Relaxed structures: amorphous SiO2/HfO2 with an oxide layer of 50% In and 50% Mg

Each slab has the added oxide between SiO2 below and HfO2 above. Learned potentials melted, quenched and relaxed it. DFT then relaxed only its middle, for up to 12 steps.

A slab (Hf24In4Mg4O106Si24), relaxed in r2SCAN:
162
Lattice="10.5 0 0 0 10.5 0 0 0 29" pbc="T T F"
O 8.34 2.939 5.47
O 9.342 5.638 5.71
O 2.795 9.296 5.901
O 0.24 7.899 6.034
O 4.373 0.968 6.058
O 0.444 3.66 6.068
Si 9.357 4.074 6.156
O 2.63 5.498 6.175
O 7.881 7.636 6.431
O 5.598 9.187 6.481
O 5.832 3.13 6.599
Si 9.432 7.019 6.577
Si 4.148 9.952 6.606
O 2.979 3.093 6.675
Si 1.805 4.212 6.8
O 5.072 6.774 6.768
Si 1.552 8.604 6.773
Si 4.413 2.364 6.907
Si 7.42 2.819 6.878
Si 6.339 7.835 7.045
Si 3.541 6.37 7.223
O 8.438 3.956 7.554
O 2.469 7.542 7.638
O 0.802 9.751 7.637
O 7.462 1.465 7.812
O 9.897 6.681 8.117
O 3.784 10.035 8.198
O 1.189 4.68 8.257
O 4.423 2.023 8.495
O 3.766 5.393 8.498
O 6.7 7.83 8.622
Si 0.62 0.262 8.876
O 9.77 1.144 8.863
O 1.883 1.278 8.877
Si 3.447 0.871 9.06
Si 0.252 5.694 9.118
Si 8.202 1.289 9.266
O 5.712 3.886 9.791
Si 4.535 4.99 9.87
O 7.928 2.68 9.999
O 1.187 6.661 10.018
O 9.702 5.075 10.179
Si 6.516 7.434 10.16
O 0.596 9.829 10.199
O 7.914 0.167 10.433
O 5.425 6.255 10.38
O 3.676 0.775 10.642
O 7.972 7.085 10.769
Si 6.844 3.449 10.878
O 3.379 4.438 10.857
O 5.778 8.653 10.931
O 3.309 7.599 11.097
Si 8.738 5.745 11.316
Si 1.83 7.03 11.433
O 7.568 4.683 11.624
Si 0.633 9.682 11.796
Si 4.531 8.25 11.894
Si 8.37 0.34 12.024
O 6.176 2.604 12.079
Si 3.261 0.563 12.191
O 1.07 8.206 12.227
O 8.947 1.789 12.327
Si 2.623 4.372 12.316
O 1.664 0.281 12.381
O 9.639 9.796 12.427
O 1.494 3.259 12.468
O 1.899 5.817 12.466
O 4.067 9.683 12.533
O 9.567 6.081 12.655
O 7.352 10.2 13.091
O 3.777 1.657 13.209
O 5.112 7.6 13.251
O 3.848 4.35 13.399
In 10.316 2.726 13.478
Hf 5.25 2.881 13.754
Mg 5.742 9.508 13.792
Mg 8.598 9.038 14.226
Mg 4.773 5.963 14.3
O 7.746 7.142 14.469
O 9.125 4.059 14.632
Hf 9.459 6.094 14.64
O 6.018 4.526 14.723
O 3.033 6.631 14.862
O 0.219 1.419 15.009
O 4.48 10.247 15.075
O 6.188 1.924 15.372
O 9.987 8.076 15.369
O 6.914 9.38 15.669
O 0.753 5.475 15.781
In 3.684 8.574 15.82
In 7.466 3.762 15.975
Si 2.082 6.353 16.097
O 5.101 7.079 16.316
Hf 7.053 7.364 16.348
Hf 5.819 0.32 16.514
O 1.83 7.937 16.542
O 8.415 5.717 16.656
Hf 0.337 1.401 16.876
Hf 0.029 8.595 17.275
O 9.292 2.844 17.392
O 1.598 10.408 17.421
O 9.547 10.406 17.439
O 1.575 2.887 17.528
O 2.756 5.855 17.523
In 0.051 4.542 17.64
O 8.357 8.281 17.586
O 4.369 9.773 17.598
O 6.598 3.504 17.859
O 10.48 6.615 18.192
O 6.821 0.674 18.304
Mg 4.688 6.322 18.312
O 6.563 6.668 18.43
Hf 2.866 9.868 18.926
Hf 7.957 2.841 19.012
Hf 8.399 6.554 18.958
Hf 8.269 10.031 18.98
O 1.229 8.56 19.127
Hf 2.719 3.264 19.166
Hf 1.88 6.658 19.29
O 3.68 7.895 19.449
O 3.429 1.303 19.493
O 8.919 4.612 19.479
O 1.247 4.655 19.462
O 3.997 4.722 19.541
O 9.148 1.218 19.623
O 9.106 8.289 19.73
O 2.628 2.96 21.218
O 7.88 2.96 21.208
O 2.629 6.459 21.219
O 7.88 6.459 21.208
O 2.628 9.961 21.218
O 7.879 9.961 21.208
O 5.154 2.955 21.413
O 10.407 2.957 21.408
O 5.154 6.455 21.411
O 10.408 6.457 21.406
O 5.154 9.955 21.413
O 10.406 9.955 21.409
Hf 4.041 1.206 21.705
Hf 9.293 1.206 21.693
Hf 4.041 4.705 21.704
Hf 9.293 4.706 21.692
Hf 4.042 8.205 21.703
Hf 9.294 8.205 21.692
Hf 1.376 2.955 22.801
Hf 6.63 2.954 22.795
Hf 1.375 6.455 22.8
Hf 6.63 6.454 22.794
Hf 1.376 9.954 22.801
Hf 6.63 9.954 22.795
O 0.229 1.206 23.221
O 2.67 1.209 23.177
O 5.483 1.205 23.226
O 7.923 1.208 23.165
O 0.229 4.707 23.222
O 2.67 4.706 23.176
O 5.483 4.705 23.226
O 7.923 4.707 23.163
O 0.229 8.204 23.223
O 2.671 8.208 23.174
O 5.483 8.204 23.226
O 7.922 8.207 23.162

A slab (Hf24In4Mg4O106Si24), relaxed in r2SCAN:
162
Lattice="10.5 0 0 0 10.5 0 0 0 28" pbc="T T F"
O 6.88 1.986 5.011
O 9.453 3.037 5.001
O 0.9 5.006 5.104
O 8.8 5.603 5.225
O 7.811 8.13 5.246
O 8.746 0.333 5.384
O 3.539 5.602 5.402
O 6.226 5.941 5.504
Si 8.409 1.913 5.587
Si 9.922 4.499 5.621
O 1.839 7.519 5.615
O 4.389 0.881 5.663
O 4.967 3.49 5.71
Si 7.684 6.596 5.847
Si 5.539 1.998 5.934
Si 2.026 5.938 5.868
O 10.185 8.838 5.933
O 2.057 10.131 5.915
Si 4.941 5.082 6.021
Si 8.664 9.329 5.994
Si 1.22 8.806 6.358
Si 3.386 0.126 6.705
O 8.416 2.32 7.158
O 10.035 4.465 7.25
O 3.985 9.291 7.391
O 5.978 1.661 7.48
O 1.813 5.718 7.469
O 7.998 6.759 7.462
O 8.048 9.364 7.514
O 4.933 5.23 7.624
O 3.024 1.074 7.948
O 1.68 3.224 8.047
O 1.264 8.725 7.979
Si 0.859 4.606 8.164
O 5.887 7.891 8.173
Si 7.259 2.281 8.273
Si 7.469 8.053 8.314
Si 4.512 8.521 8.692
Si 2.797 2.361 8.855
O 6.705 3.684 8.926
Si 5.227 4.376 8.963
O 4.135 3.203 9.053
O 8.012 1.355 9.291
Si 0.757 9.052 9.54
O 5.147 9.781 9.538
O 0.301 5.011 9.605
O 3.713 7.547 9.693
O 9.892 9.949 9.722
O 7.938 8.054 9.835
O 4.966 5.316 10.27
O 0.551 7.606 10.274
O 2.038 9.762 10.342
Si 8.732 0.482 10.419
O 2.456 1.825 10.369
Si 0.774 6.071 10.718
Si 3.827 6.347 10.813
O 2.345 5.725 10.888
Si 5.754 9.969 11.009
O 7.238 0.139 11.155
Si 2.795 0.448 11.163
O 9.606 1.432 11.321
Si 7.678 7.875 11.444
O 4.388 0.255 11.612
O 6.124 8.538 11.705
O 7.453 6.308 11.753
O 10.48 5.715 12.084
O 8.825 8.578 12.28
O 4.163 6.672 12.382
O 2.023 0.613 12.642
In 0.073 1.922 12.948
Si 10.289 4.689 13.321
In 6.196 6.12 13.266
O 1.093 3.647 13.44
O 9.01 3.693 13.399
Mg 9.885 9.005 13.771
O 1.526 8.838 14.037
O 3.877 9.794 14.12
Si 2.33 10.276 14.07
O 9.993 0.468 14.208
In 3.439 7.652 14.173
O 5.671 4.439 14.412
Mg 7.364 3.292 14.534
O 5.511 7.665 14.489
Mg 5.565 0.072 14.748
O 0.029 5.506 14.71
O 7.097 1.352 14.849
O 7.856 6.404 14.84
O 2.118 0.81 15.271
Mg 1.655 4.41 15.318
O 8.425 9.155 15.269
O 2.96 6.063 15.602
Hf 8.713 0.515 15.759
Hf 6.937 7.9 15.933
Hf 4.611 4.815 16.068
Hf 9.123 5.657 16.189
O 3.164 3.351 16.315
O 8.143 3.86 16.309
O 5.699 9.619 16.45
O 0.688 3.392 16.776
O 5.746 6.37 16.8
O 10.46 0.68 17.012
Hf 1.92 1.716 17.013
O 0.322 6.629 17.034
O 5.677 3.49 17.228
O 8.26 7.165 17.293
O 7.655 0.384 17.593
Hf 2.145 6.667 17.943
O 3.887 1.324 18.03
O 3.693 7.863 18.078
Hf 7.517 3.629 18.239
Hf 5.794 10.499 18.234
O 3.835 5.178 18.326
O 9.105 5.022 18.417
Hf 4.467 3.135 18.746
Hf 0.116 3.617 18.681
Hf 5.252 6.868 18.676
In 9.461 0.3 18.823
O 8.997 2.386 18.817
Hf 9.769 7.252 18.793
O 1.378 2.003 19.045
O 1.153 8.118 18.988
O 6.229 1.988 19.149
O 6.167 8.71 19.086
O 6.447 5.119 19.212
O 1.241 5.265 19.189
O 8.973 8.896 19.232
O 5.159 3.493 20.8
O 10.408 3.488 20.792
O 5.159 6.993 20.799
O 10.407 6.992 20.792
O 5.16 10.495 20.799
O 10.409 10.493 20.796
O 2.439 3.494 20.987
O 7.688 3.495 20.993
O 2.438 6.993 20.992
O 7.688 6.996 20.999
O 2.44 10.492 20.99
O 7.69 10.498 20.994
Hf 1.325 1.742 21.273
Hf 6.574 1.746 21.283
Hf 1.326 5.241 21.274
Hf 6.576 5.245 21.284
Hf 1.326 8.743 21.275
Hf 6.577 8.747 21.282
Hf 3.91 3.493 22.383
Hf 9.164 3.493 22.38
Hf 3.913 6.992 22.384
Hf 9.166 6.993 22.383
Hf 3.912 10.492 22.382
Hf 9.164 10.495 22.382
O 10.462 5.241 22.749
O 2.767 1.745 22.799
O 5.21 1.743 22.759
O 8.019 1.746 22.807
O 10.462 1.744 22.752
O 2.767 5.242 22.804
O 5.211 5.244 22.758
O 8.021 5.244 22.81
O 2.768 8.744 22.805
O 5.21 8.742 22.755
O 8.02 8.749 22.809
O 10.462 8.738 22.751

A slab (Hf24In4Mg4O106Si24), relaxed in r2SCAN:
162
Lattice="10.5 0 0 0 10.5 0 0 0 29" pbc="T T F"
O 8.882 0.385 5.198
O 0.942 1.291 5.292
O 3.593 0.827 5.425
O 0.524 9.231 5.421
O 6.196 0.616 5.511
O 0.556 6.672 5.653
Si 10.387 0.167 5.778
O 2.601 3.229 5.934
Si 7.65 1.052 6.044
Si 2.325 1.642 6.034
O 7.774 2.646 5.991
O 9.667 4.363 6.149
O 2.803 8.039 6.157
O 5.389 7.23 6.34
Si 1.197 8.036 6.274
Si 4.857 0.524 6.409
O 7.023 5.058 6.414
O 4.294 5.002 6.745
Si 0.125 5.529 6.719
Si 8.195 3.984 6.77
Si 5.708 5.776 7.002
Si 4.173 8.086 7.018
Si 2.924 4.26 7.149
O 4.696 9.592 7.11
O 10.269 0.291 7.389
O 1.544 5.079 7.379
O 7.701 0.554 7.596
O 2.305 1.253 7.637
O 4.858 1.587 7.667
O 9.619 6.216 7.813
O 0.794 8.129 7.871
O 8.791 8.791 8.293
Si 8.999 10.402 8.299
O 8.339 3.732 8.367
Si 3.509 1.893 8.544
O 3.883 7.493 8.512
Si 9.894 7.629 8.549
O 3.242 3.494 8.554
O 5.988 5.991 8.59
Si 4.779 6.624 9.52
O 9.217 0.208 9.85
Si 8.127 3.851 9.965
O 3.755 1.474 10.108
O 10.097 7.4 10.138
O 3.861 5.579 10.21
O 6.588 3.999 10.456
O 9.024 5.062 10.542
O 5.498 7.645 10.555
O 8.701 2.552 10.704
Si 9.12 1.087 11.178
Si 9.254 6.505 11.181
Mg 2.943 4.814 11.544
O 7.88 7.237 11.535
Si 4.055 1.751 11.691
O 0.136 1.223 11.773
O 4.458 3.384 11.941
Si 6.29 7.214 11.872
Si 6.017 4.126 11.983
O 1.382 3.717 12.125
O 8.137 0.519 12.326
O 5.819 5.715 12.347
O 2.641 1.52 12.48
O 5.1 0.903 12.55
Si 1.157 2.143 12.566
O 10.041 6.396 12.588
O 3.381 8.426 12.868
O 6.915 3.393 13.047
O 6.201 8.401 12.96
O 2.426 5.909 13.136
Mg 7.753 1.85 13.842
Si 2.585 7.425 13.796
In 7.83 9.407 13.761
In 4.614 9.742 13.765
O 1.056 7.987 14.042
O 0.665 2.467 14.104
Hf 1.338 4.469 14.095
Si 10.245 7.029 14.075
O 9.11 8.007 14.673
O 8.894 0.338 14.898
Mg 4.292 2.327 14.881
O 0.091 5.712 14.96
O 3.545 0.511 15.087
O 2.884 3.836 15.119
O 8.706 3.187 15.191
O 6.209 9.602 15.194
O 3.231 7.248 15.27
O 6.227 2.461 15.403
O 6.727 5.245 15.435
Si 7.255 3.743 15.65
In 10.106 1.789 15.944
Mg 9.844 9.394 16.014
O 0.775 0.147 16.409
Hf 2.779 0.469 16.927
O 4.064 2.317 17.042
Hf 6.295 9.232 17.144
Hf 2.896 3.931 17.206
Hf 3.179 7.142 17.244
O 7.593 7.494 17.201
O 7.557 0.361 17.304
O 1.452 2.401 17.253
O 7.216 3.812 17.348
Hf 6.288 5.905 17.299
O 4.375 5.257 17.359
O 1.687 5.637 17.386
O 2.272 8.961 17.428
In 5.98 1.777 17.549
O 5.092 7.617 17.517
O 4.788 10.42 17.616
O 9.623 9.117 18.097
O 9.468 2.139 18.211
O 9.451 5.616 18.421
Hf 8.573 0.338 19.033
Hf 8.54 3.876 19.01
Hf 8.612 7.436 18.979
O 2.462 0.51 19.096
Hf 1.116 9.162 19.13
O 2.508 3.837 19.224
O 6.993 5.657 19.247
Hf 0.956 2.126 19.252
Hf 0.933 5.644 19.287
O 2.551 7.254 19.253
O 7.178 9.139 19.321
O 7.059 2.079 19.364
O 0.015 0.345 19.741
O 0.065 7.464 19.726
O 10.485 3.842 19.806
O 4.502 2.127 20.48
O 4.49 5.62 20.544
O 4.493 9.126 20.521
Hf 3.516 0.384 21.022
O 7.946 0.379 21
O 7.933 3.9 20.957
O 7.96 7.338 20.965
O 2.012 9.159 21.043
O 2.021 2.114 21.096
Hf 3.53 3.872 21.074
O 2.003 5.594 21.105
Hf 3.54 7.372 21.075
Hf 6.433 5.628 21.349
Hf 6.434 2.125 21.35
Hf 6.433 9.126 21.353
O 5.543 0.376 21.975
O 10.018 2.116 22.006
O 5.545 3.876 21.968
O 10.018 5.622 22.009
O 5.543 7.376 21.977
O 10.017 9.12 22.018
Hf 8.955 0.374 22.722
Hf 8.957 3.874 22.71
Hf 8.955 7.374 22.718
O 2.596 0.372 22.896
Hf 1.269 2.121 22.943
O 2.598 3.876 22.894
Hf 1.27 5.623 22.945
O 2.6 7.374 22.906
Hf 1.27 9.12 22.948
O 7.741 2.124 23.069
O 7.739 5.618 23.065
O 7.739 9.12 23.075
O 0.23 0.374 23.791
O 0.23 3.869 23.782
O 0.229 7.368 23.79

A slab (Hf24In4Mg4O106Si24), relaxed in r2SCAN:
162
Lattice="10.5 0 0 0 10.5 0 0 0 29" pbc="T T F"
O 8.595 2.858 5.469
O 0.786 3.398 5.645
O 10.207 0.818 5.733
O 5.875 2.416 5.79
O 2.65 5.409 5.807
O 3.262 2.797 5.943
O 3.583 8.041 6.017
O 1.741 9.798 6.009
Si 10.053 2.413 6.071
O 4.184 0.282 6.229
Si 2.167 3.931 6.348
Si 7.246 3.088 6.37
O 9.866 8.601 6.427
Si 4.482 1.883 6.474
Si 0.245 10.005 6.543
O 5.073 6.066 6.581
Si 3.532 6.531 6.621
O 7.477 7.368 6.619
Si 3.209 9.513 6.604
O 7.181 4.684 6.652
Si 6.567 6.095 7.155
Si 8.673 8.107 7.451
O 10.048 2.59 7.681
O 7.49 2.323 7.779
O 2.063 4.099 7.982
O 4.572 2.184 8.063
O 2.935 6.519 8.141
O 0.291 10.341 8.133
O 3.147 9.309 8.207
O 8.343 9.506 8.246
Si 8.811 2.454 8.701
O 8.938 7.068 8.72
O 6.499 6.269 8.776
O 8.608 4.159 9.078
Si 2.335 5.307 9.053
Si 9.527 10.202 9.143
Si 8.08 5.732 9.348
O 9.106 1.204 9.642
Si 5.063 1.936 9.573
Si 3.359 9.744 9.813
O 1.004 5.484 9.992
O 3.856 0.883 10.085
O 6.418 1.231 10.111
O 3.384 4.882 10.135
O 5.357 3.444 10.156
O 4.439 8.741 10.531
O 9.613 9.405 10.571
O 2.002 9.835 10.654
Si 4.769 4.789 10.847
O 5.336 6.277 10.907
O 7.01 8.513 10.89
O 7.958 5.696 10.951
O 1.379 3.049 11.075
Si 5.576 7.838 11.309
Mg 2.191 1.382 11.449
Si 0.926 4.529 11.384
O 7.942 2.984 11.502
Si 7.067 1.627 11.591
Si 8.278 9.274 11.585
O 7.857 0.287 12.011
Si 8.345 4.502 12.03
O 9.955 4.581 12.095
Mg 1.012 9.247 12.258
O 4.659 4.351 12.416
O 1.865 5.356 12.47
O 5.806 1.882 12.584
O 5.557 7.709 12.937
O 8.847 8.494 12.85
O 1.575 0.408 13.105
O 3.324 2.209 13.169
Si 4.777 2.909 13.278
O 7.507 4.854 13.361
O 1.254 7.763 13.575
Si 1.816 6.206 13.829
In 5.19 5.772 14.061
Si 2.348 1.285 14.238
In 7.327 8.054 14.242
O 8.238 2.055 14.484
O 3.256 6.191 14.622
O 5.275 3.553 14.658
O 1.429 2.292 15.046
O 0.849 5.704 15.023
O 6.69 9.83 15.041
O 3.45 0.433 15.071
In 7.412 3.747 15.218
O 9.853 9.83 15.332
O 6.442 6.581 15.404
O 8.874 7.211 15.427
Hf 0.102 8.053 15.353
Hf 8.335 0.599 15.708
In 0.349 3.701 15.956
Hf 4.974 10.278 16.158
O 9.058 4.546 16.32
Mg 2.464 6.058 16.591
O 1.42 7.811 16.792
O 6.628 0.916 16.908
O 6.555 4.591 16.939
Hf 7.884 6.265 16.994
O 4.546 8.596 16.979
O 9.301 1.612 17.142
O 1.498 4.477 17.476
O 4.415 0.737 17.947
O 9.587 7.539 18.008
O 1.315 0.69 18.111
O 6.964 7.765 18.077
O 4.171 4.338 18.2
O 2.913 6.626 18.551
Hf 10.025 0.944 18.842
Hf 6.036 4.485 18.827
Hf 1.171 7.813 18.796
Hf 6.324 0.763 18.863
O 7.985 5.397 18.891
Hf 4.495 7.922 18.88
O 8.146 10.313 18.932
Hf 2.887 0.703 19.216
Hf 2.518 4.441 19.194
Mg 9.669 4.545 19.251
Hf 8.4 8.341 19.306
O 2.771 9.104 19.282
O 6.081 2.591 19.582
O 10.383 2.728 19.595
O 0.593 5.985 19.637
O 5.424 6.235 19.642
O 10.497 9.411 19.609
O 5.566 9.571 19.649
O 2.638 2.582 19.721
O 4.128 0.854 21.232
O 9.378 0.859 21.226
O 4.124 4.357 21.229
O 9.373 4.359 21.227
O 4.126 7.857 21.232
O 9.376 7.851 21.229
O 1.403 0.852 21.428
O 6.655 0.854 21.418
O 1.401 4.354 21.432
O 6.651 4.354 21.419
O 1.403 7.848 21.43
O 6.653 7.854 21.42
Hf 0.289 2.603 21.713
Hf 5.537 2.603 21.71
Hf 0.287 6.101 21.719
Hf 5.537 6.104 21.709
Hf 0.29 9.601 21.712
Hf 5.537 9.604 21.713
Hf 2.874 0.851 22.817
Hf 8.125 0.854 22.809
Hf 2.876 4.351 22.818
Hf 8.121 4.353 22.811
Hf 2.875 7.85 22.819
Hf 8.122 7.852 22.811
O 1.726 2.602 23.244
O 4.168 2.603 23.183
O 6.974 2.603 23.236
O 9.416 2.606 23.182
O 1.728 6.101 23.25
O 4.171 6.104 23.186
O 6.975 6.104 23.235
O 9.416 6.102 23.191
O 1.726 9.6 23.242
O 4.168 9.606 23.189
O 6.976 9.604 23.237
O 9.416 9.606 23.179

A slab (Hf24In4Mg4O106Si24), relaxed in r2SCAN:
162
Lattice="10.5 0 0 0 10.5 0 0 0 28" pbc="T T F"
O 2.804 2.815 5.023
O 8.186 3.61 5.004
O 4.209 0.537 5.234
O 5.684 2.677 5.17
O 0.268 4.088 5.344
O 9.304 6.249 5.261
O 7.726 0.898 5.388
O 0.856 7.983 5.446
Si 4.201 2.12 5.596
Si 7.235 2.443 5.679
Si 9.264 4.665 5.678
O 8.827 8.846 5.687
O 6.186 9.282 5.667
O 3.549 8.567 5.754
Si 1.425 3.113 5.915
Si 9.853 7.605 5.997
Si 4.667 9.713 6.055
Si 7.643 9.903 6.08
O 0.707 1.694 6.309
Si 2.077 8.446 6.429
O 1.689 9.894 7.034
O 4.124 2.274 7.202
O 8.797 4.752 7.232
O 7.365 2.613 7.301
O 1.978 3.761 7.3
Si 0.971 0.713 7.591
O 10.065 7.369 7.623
O 4.688 10.034 7.643
O 2.145 7.383 7.662
O 7.71 10.076 7.69
Si 2.926 2.761 8.169
Si 7.881 3.848 8.219
O 10.11 0.345 8.354
O 1.993 1.491 8.599
Si 0.854 7.152 8.627
O 6.757 4.883 8.78
O 7.451 7.511 9.08
Si 7.467 9.166 9.06
Si 4.768 10.279 9.229
O 8.857 3.394 9.363
O 0.622 5.815 9.417
O 3.527 3.404 9.514
O 5.089 1.33 9.637
Si 6.876 6.141 9.836
O 1.005 8.29 9.845
O 6.067 9.492 9.758
Si 9.924 0.174 9.985
O 3.504 9.805 10.085
O 8.579 9.789 10.076
O 10.281 1.671 10.522
Si 4.468 2.528 10.514
O 5.408 6.282 10.542
Si 9.357 2.939 10.781
Mg 9.889 5.855 10.818
O 7.934 5.674 10.982
O 5.489 3.42 11.331
O 0.188 10.067 11.317
Si 0.945 8.649 11.417
O 8.123 2.343 11.651
O 10.058 4.093 11.655
O 3.551 1.987 11.801
In 3.472 10.459 11.987
Si 4.937 6.219 12.112
Mg 7.104 4.126 12.168
O 0.023 7.467 12.164
O 3.417 5.688 12.529
O 5.093 7.804 12.513
O 2.115 8.975 12.503
Mg 4.152 3.769 12.86
O 5.8 5.251 13.067
In 9.145 1.442 13.229
Mg 10.045 4.17 13.563
Si 10.372 7.245 13.818
O 4.347 9.908 13.849
O 8.518 10.193 13.819
O 0.345 2.476 14.026
O 8.277 3.318 13.969
O 0.486 5.748 14.041
Si 4.829 8.352 13.98
O 8.833 7.347 14.241
O 2.765 3.652 14.319
In 2.583 5.799 14.586
O 2.325 0.954 14.651
O 3.501 7.705 14.711
O 0.741 8.245 14.755
Si 1.76 2.453 14.869
O 6.058 8.126 14.988
Hf 2.433 9.505 15.02
Hf 7.977 8.923 15.104
Si 7.555 2.982 15.405
O 6.839 1.527 15.548
O 6.373 4.033 15.531
O 1.49 2.843 16.438
O 8.798 3.074 16.51
O 1.64 6.149 16.568
O 9.245 9.135 16.646
O 4.091 9.728 16.656
O 4.245 6.13 16.839
O 1.55 9.479 16.771
O 6.763 9.594 16.835
O 9.558 6.159 16.947
Hf 5.495 0.842 17.007
O 4.46 2.641 16.985
O 6.745 6.264 16.997
In 0.269 4.432 17.12
Hf 5.521 4.555 17.215
Hf 0.339 7.824 17.155
Hf 5.592 7.883 17.252
O 6.998 1.096 18.317
Hf 2.906 2.619 18.389
Hf 2.9 6.112 18.399
Hf 8.174 6.134 18.422
Hf 2.832 9.75 18.418
Hf 8.239 9.688 18.399
Hf 8.373 2.568 18.489
O 7.054 4.23 18.47
O 1.883 0.967 18.552
O 1.827 4.363 18.553
O 1.758 7.817 18.618
O 7.055 7.969 18.706
O 4.395 0.748 18.813
O 4.309 7.912 18.812
O 9.463 0.854 18.865
O 9.56 4.321 18.88
O 4.299 4.45 18.902
O 9.592 7.945 18.852
O 3.166 2.627 20.523
O 8.417 2.635 20.526
O 3.172 6.133 20.522
O 8.42 6.132 20.528
O 3.17 9.638 20.526
O 8.421 9.632 20.527
O 0.445 2.633 20.723
O 5.695 2.63 20.72
O 0.448 6.131 20.716
O 5.698 6.133 20.724
O 0.447 9.632 20.724
O 5.7 9.633 20.718
Hf 4.581 0.881 21.01
Hf 9.833 0.881 21.011
Hf 4.584 4.381 21.006
Hf 9.831 4.382 21.011
Hf 4.585 7.883 21.008
Hf 9.834 7.881 21.011
Hf 1.919 2.631 22.11
Hf 7.166 2.631 22.11
Hf 1.919 6.13 22.105
Hf 7.17 6.131 22.113
Hf 1.919 9.631 22.112
Hf 7.168 9.632 22.11
O 0.77 0.882 22.538
O 3.212 0.883 22.486
O 6.019 0.881 22.537
O 8.46 0.884 22.481
O 0.772 4.384 22.536
O 3.214 4.381 22.476
O 6.021 4.381 22.535
O 8.463 4.383 22.486
O 0.772 7.879 22.537
O 3.213 7.883 22.478
O 6.022 7.885 22.538
O 8.464 7.881 22.484

A slab (Hf24In4Mg4O106Si24), relaxed in r2SCAN:
162
Lattice="10.5 0 0 0 10.5 0 0 0 28" pbc="T T F"
O 7.322 1.73 5.014
O 6.641 9.567 5.093
O 9.236 10.458 5.122
O 0.609 8.67 5.239
O 7.77 4.581 5.331
O 7.495 7.1 5.28
O 1.306 0.767 5.482
O 10.034 6.24 5.545
Si 7.697 0.242 5.566
O 2.22 6.694 5.739
O 4.83 7.526 5.681
Si 6.352 8.117 5.825
Si 0.179 10.134 5.777
Si 7.357 3.101 5.92
Si 8.454 5.959 5.922
O 3.028 2.708 5.952
O 4.219 4.967 6.042
Si 0.727 7.261 6.039
Si 3.73 6.478 6.306
O 5.844 3.1 6.537
Si 1.938 1.7 6.654
Si 4.263 3.494 6.708
O 8.655 2.882 6.849
O 7.672 0.173 7.2
O 6.643 8.289 7.408
O 0.143 10.117 7.407
O 0.671 2.4 7.455
O 8.443 6.073 7.555
O 0.541 7.594 7.64
O 2.887 0.908 7.741
O 3.634 6.554 7.903
Si 9.725 2.888 8.036
Si 7.491 9.409 8.209
O 3.903 3.24 8.301
Si 0.024 8.908 8.488
O 10.012 4.357 8.671
O 8.929 8.83 8.748
Si 3.448 1.801 8.959
Si 8.732 5.347 8.957
Mg 2.198 6.819 9.012
O 7.415 4.426 9.168
O 9.458 2.021 9.417
O 6.693 9.921 9.514
O 4.472 0.824 9.675
O 0.986 8.855 9.749
O 6.659 2.023 9.952
O 2.302 2.137 10.03
O 9.079 6.271 10.218
Si 5.94 0.623 10.29
Si 6.974 3.518 10.43
O 1.893 6.72 10.905
Si 9.614 2.533 10.978
O 5.69 4.257 11.051
O 0.434 3.484 11.215
Si 1.208 8.156 11.256
Si 1.923 2.877 11.386
O 8.296 3.388 11.37
O 7.612 7.958 11.595
O 2.946 4.127 11.662
Si 8.887 7.016 11.685
O 2.362 9.137 11.838
O 5.798 0.306 11.863
O 10.254 7.904 11.9
O 9.871 1.301 11.997
Si 4.575 4.214 12.216
O 1.93 1.801 12.631
Mg 2.499 5.869 12.665
In 6.446 9.109 12.721
O 8.682 5.939 12.882
O 4.708 2.83 12.955
O 4.469 5.581 13.004
O 4.613 8.133 13.102
Si 0.424 1.187 13.264
Si 3.078 8.673 13.251
O 2.125 7.446 13.691
O 0.489 10.164 13.712
Hf 4.055 1.346 14.057
Si 9.045 5.086 14.247
O 3.214 10.006 14.17
O 8.207 3.674 14.303
O 0.197 5.077 14.324
O 0.203 2.115 14.541
In 5.608 6.737 14.646
O 6.701 8.638 14.709
O 5.811 1.273 14.844
In 1.396 3.562 15.381
O 2.704 5.189 15.405
Mg 1.327 6.668 15.419
O 3.061 2.111 15.518
O 5.695 4.879 15.471
Hf 6.839 2.933 15.587
O 8.497 5.825 15.59
In 1.291 10.058 15.592
O 2.124 8.273 16.193
O 7.792 1.117 16.322
Hf 6.767 9.936 16.328
O 5.05 7.136 16.77
O -0.001 0.228 17.026
O 5.287 3.162 17.039
O 0.046 3.549 17.046
Hf 4.023 5.146 16.955
O 0.1 6.627 17.02
O 4.997 10.317 17.061
O 2.6 0.053 17.248
Mg 9.37 1.801 17.244
O 7.909 3.397 17.357
Hf 9.221 5.223 17.392
O 7.338 8.587 17.63
Hf 3.627 8.672 17.56
Hf 3.811 1.691 17.681
O 2.807 3.652 17.697
O 2.836 6.484 17.988
O 7.685 5.606 18.616
Hf 6.334 7.203 18.6
Hf 1.06 7.166 18.732
Hf 1.143 3.327 18.827
Hf 6.37 3.646 18.75
Hf 1.041 10.456 18.75
O 5.138 5.222 18.905
O 2.294 8.819 19.023
O 2.321 1.662 19.073
O 10.25 1.827 19.141
O 5.148 2.003 19.184
O 0.058 5.209 19.164
O 4.931 8.473 19.168
O 10.329 8.771 19.193
O 1.015 0.027 20.849
O 6.264 0.027 20.839
O 1.013 3.525 20.846
O 6.262 3.53 20.839
O 1.015 7.031 20.844
O 6.263 7.026 20.837
O 3.736 0.031 21.031
O 8.989 0.028 21.039
O 3.732 3.528 21.03
O 8.987 3.529 21.038
O 3.737 7.028 21.038
O 8.986 7.031 21.033
Hf 4.852 1.78 21.318
Hf 10.104 1.779 21.33
Hf 4.85 5.277 21.32
Hf 10.1 5.281 21.324
Hf 4.853 8.78 21.318
Hf 10.105 8.778 21.329
Hf 2.271 0.027 22.43
Hf 7.516 0.026 22.425
Hf 2.266 3.526 22.428
Hf 7.513 3.528 22.425
Hf 2.266 7.028 22.429
Hf 7.513 7.027 22.423
O 0.972 1.779 22.806
O 3.416 1.778 22.847
O 6.22 1.781 22.792
O 0.969 5.282 22.797
O 3.411 5.274 22.849
O 6.216 5.279 22.796
O 8.659 5.281 22.848
O 0.974 8.777 22.804
O 3.417 8.781 22.848
O 6.221 8.779 22.793
O 8.661 1.778 22.851
O 8.662 8.776 22.852
